Relaxed structures: BaLaSb

In BaLaSb, one Sb atom in 10 was replaced by Sn or Bi. All runs used one cell of 30 atoms, in which the atoms and the lattice relaxed.

BaLaSb (I4/mmm), relaxed in PBEsol:
{"group": "I4/mmm", "cell": {"a": 4.886, "c": 18.338}, "sites": [["Ba", "4e", 0, 0, 0.179], ["La", "4c", 0, 0.5, 0], ["Sb", "4e", 0, 0, 0.3742]]}

Sn substituting for Sb in BaLaSb (I4/mmm), 1 in 10, relaxed in r2SCAN:
{"group": "I4", "cell": {"a": 11.217, "c": 18.532}, "sites": [["Ba", "2a", 0, 0, 0.6229], ["Ba", "2a", 0, 0, 0.9788], ["Ba", "8c", 0.0998, 0.2996, 0.4776], ["Ba", "8c", 0.1, 0.2996, 0.1222], ["La", "4b", 0, 0.5, 0.3], ["La", "8c", 0.0992, 0.8016, 0.2985], ["La", "8c", 0.0998, 0.8002, 0.8006], ["Sb", "2a", 0, 0, 0.4269], ["Sb", "8c", 0.099, 0.2991, 0.6744], ["Sb", "8c", 0.0997, 0.3007, 0.926], ["Sn", "2a", 0, 0, 0.1743]]}

Sn substituting for Sb in BaLaSb (I4/mmm), 1 in 10, relaxed in PBEsol:
{"group": "I4", "cell": {"a": 10.97, "c": 18.297}, "sites": [["Ba", "2a", 0, 0, 0.6213], ["Ba", "2a", 0, 0, 0.9801], ["Ba", "8c", 0.0998, 0.2995, 0.4788], ["Ba", "8c", 0.1002, 0.3002, 0.1209], ["La", "4b", 0, 0.5, 0.2999], ["La", "8c", 0.0995, 0.8007, 0.2987], ["La", "8c", 0.0999, 0.8001, 0.8007], ["Sb", "2a", 0, 0, 0.4259], ["Sb", "8c", 0.099, 0.2989, 0.6748], ["Sb", "8c", 0.0996, 0.3007, 0.9256], ["Sn", "2a", 0, 0, 0.1749]]}

Sn substituting for Sb in BaLaSb (I4/mmm), 1 in 10, relaxed in r2SCAN+SOC:
{"group": "I4", "cell": {"a": 11.214, "c": 18.539}, "sites": [["Ba", "2a", 0, 0, 0.6228], ["Ba", "2a", 0, 0, 0.9789], ["Ba", "8c", 0.0998, 0.2996, 0.4776], ["Ba", "8c", 0.1, 0.2995, 0.1222], ["La", "4b", 0, 0.5, 0.3], ["La", "8c", 0.0992, 0.8015, 0.2985], ["La", "8c", 0.0998, 0.8002, 0.8006], ["Sb", "2a", 0, 0, 0.4268], ["Sb", "8c", 0.0989, 0.2991, 0.6744], ["Sb", "8c", 0.0997, 0.3007, 0.9259], ["Sn", "2a", 0, 0, 0.1744]]}

Sn substituting for Sb in BaLaSb (I4/mmm), 1 in 10, relaxed in HSE06:
{"group": "I4", "cell": {"a": 11.232, "c": 18.455}, "sites": [["Ba", "2a", 0, 0, 0.6228], ["Ba", "2a", 0, 0, 0.9786], ["Ba", "8c", 0.0999, 0.2996, 0.4777], ["Ba", "8c", 0.0999, 0.2994, 0.1221], ["La", "4b", 0, 0.5, 0.2999], ["La", "8c", 0.0991, 0.8017, 0.2987], ["La", "8c", 0.0999, 0.8001, 0.8006], ["Sb", "2a", 0, 0, 0.4267], ["Sb", "8c", 0.0988, 0.2991, 0.6749], ["Sb", "8c", 0.0997, 0.3008, 0.9254], ["Sn", "2a", 0, 0, 0.1745]]}

Bi substituting for Sb in BaLaSb (I4/mmm), 1 in 10, relaxed in r2SCAN:
{"group": "I4", "cell": {"a": 11.197, "c": 18.572}, "sites": [["Ba", "2a", 0, 0, 0.6225], ["Ba", "2a", 0, 0, 0.9758], ["Ba", "8c", 0.1004, 0.2999, 0.4778], ["Ba", "8c", 0.1007, 0.3021, 0.122], ["Bi", "2a", 0, 0, 0.1717], ["La", "4b", 0, 0.5, 0.2998], ["La", "8c", 0.1001, 0.7994, 0.8], ["La", "8c", 0.1005, 0.7987, 0.3011], ["Sb", "2a", 0, 0, 0.4263], ["Sb", "8c", 0.0997, 0.3002, 0.9262], ["Sb", "8c", 0.1004, 0.2998, 0.6739]]}

Bi substituting for Sb in BaLaSb (I4/mmm), 1 in 10, relaxed in PBEsol:
{"group": "I4", "cell": {"a": 10.939, "c": 18.378}, "sites": [["Ba", "2a", 0, 0, 0.0212], ["Ba", "2a", 0, 0, 0.377], ["Ba", "8c", 0.1004, 0.3, 0.879], ["Ba", "8c", 0.1008, 0.3025, 0.5207], ["Bi", "2a", 0, 0, 0.5723], ["La", "4b", 0, 0.5, 0.1997], ["La", "8c", 0.0999, 0.7994, 0.2], ["La", "8c", 0.1007, 0.7983, 0.7012], ["Sb", "2a", 0, 0, 0.8256], ["Sb", "8c", 0.0996, 0.3001, 0.3259], ["Sb", "8c", 0.1006, 0.2997, 0.0744]]}

Bi substituting for Sb in BaLaSb (I4/mmm), 1 in 10, relaxed in r2SCAN+SOC:
{"group": "I4", "cell": {"a": 11.189, "c": 18.587}, "sites": [["Ba", "2a", 0, 0, 0.6225], ["Ba", "2a", 0, 0, 0.976], ["Ba", "8c", 0.1004, 0.2999, 0.4778], ["Ba", "8c", 0.1007, 0.3021, 0.122], ["Bi", "2a", 0, 0, 0.1718], ["La", "4b", 0, 0.5, 0.2998], ["La", "8c", 0.1001, 0.7994, 0.8], ["La", "8c", 0.1004, 0.7986, 0.3011], ["Sb", "2a", 0, 0, 0.4262], ["Sb", "8c", 0.0997, 0.3001, 0.9262], ["Sb", "8c", 0.1004, 0.2998, 0.6739]]}

Bi substituting for Sb in BaLaSb (I4/mmm), 1 in 10, relaxed in HSE06:
{"group": "I4", "cell": {"a": 11.217, "c": 18.463}, "sites": [["Ba", "2a", 0, 0, 0.6223], ["Ba", "2a", 0, 0, 0.9759], ["Ba", "8c", 0.1004, 0.2999, 0.4782], ["Ba", "8c", 0.1007, 0.3021, 0.1216], ["Bi", "2a", 0, 0, 0.1721], ["La", "4b", 0, 0.5, 0.2997], ["La", "8c", 0.1001, 0.7992, 0.8], ["La", "8c", 0.1002, 0.7987, 0.3012], ["Sb", "2a", 0, 0, 0.4259], ["Sb", "8c", 0.0998, 0.3001, 0.9256], ["Sb", "8c", 0.1005, 0.2998, 0.6745]]}
